Relaxed surfaces of Mn2SiO5 (I41/a)

Miller indices refer to the conventional cell with roughly a = 5.5 Å, c = 11.6 Å. A slab's termination, or an adsorbate's site, needn't be the most stable one. Unless it was free, the lattice is the bulk crystal's, which may come from another functional.

A (001) slab (8 Mn, 20 O and 4 Si atoms), relaxed in r2SCAN with the first 10 atoms held:
32
Lattice="5.3783 0 0 0 5.3783 0 0 0 26.4856" pbc="T T F"
O 4.034 0 11.722
Si 1.345 2.689 11.725
O 1.154 1.332 12.593
O 1.535 4.046 12.593
Mn 2.69 0.01 13.243
Mn -0.001 5.368 13.243
O 3.845 1.333 13.909
O 4.222 4.046 13.909
O 1.345 0 14.774
Si 4.034 2.689 14.777
O 1.037 4.293 7.465
O 1.649 1.57 7.775
Mn 2.33 3.203 8.175
Si 1.269 0.184 8.445
O 4.027 2.705 8.836
O 2.62 4.903 9.234
O 0.021 0.275 9.501
Mn 4.072 1.383 10.219
Mn 4.118 4.075 10.179
O 2.648 2.453 10.83
O 5.346 2.898 10.93
O 2.648 2.899 15.557
O 5.325 2.453 15.685
Mn 1.397 1.381 16.269
Mn 1.426 4.076 16.323
O 2.723 0.266 16.998
O 5.319 4.885 17.273
O 1.346 2.695 17.661
Si 3.964 0.174 18.061
Mn 5.022 3.194 18.315
O 4.356 1.557 18.727
O 3.73 4.282 19.037

A (001) slab (8 Mn, 20 O and 4 Si atoms, net moment 2 μB), relaxed in r2SCAN with the first 12 atoms held:
32
Lattice="5.3783 0 0 0 5.3783 0 0 0 25.8197" pbc="T T F"
O 4.034 0 11.056
Si 1.345 2.689 11.059
O 1.154 1.332 11.927
O 1.535 4.046 11.927
Mn 2.69 0.01 12.577
Mn -0.001 5.368 12.577
O 3.845 1.333 13.243
O 4.222 4.046 13.243
O 1.345 0 14.108
Si 4.034 2.689 14.111
O 0.012 2.499 14.979
O 2.677 2.879 14.979
O 1.109 5.081 6.722
O 1.678 2.237 7.675
Si 1.468 0.649 8.005
O 4.062 2.766 8.249
O 2.892 0.21 8.745
O 0.139 0.388 8.944
Mn 4.093 1.501 9.514
Mn 4.072 4.132 9.494
O 2.745 2.553 10.285
O 5.286 2.821 10.298
Mn 1.484 1.318 15.538
Mn 1.235 4.116 15.732
O 2.607 0.108 16.418
O 4.992 4.666 17.037
Mn 4.671 2.704 17.131
O 1.209 2.251 17.162
Si 3.636 5.298 17.689
O 3.887 1.394 18.346
Mn 2.316 2.592 18.675
O 3.033 4.34 18.827
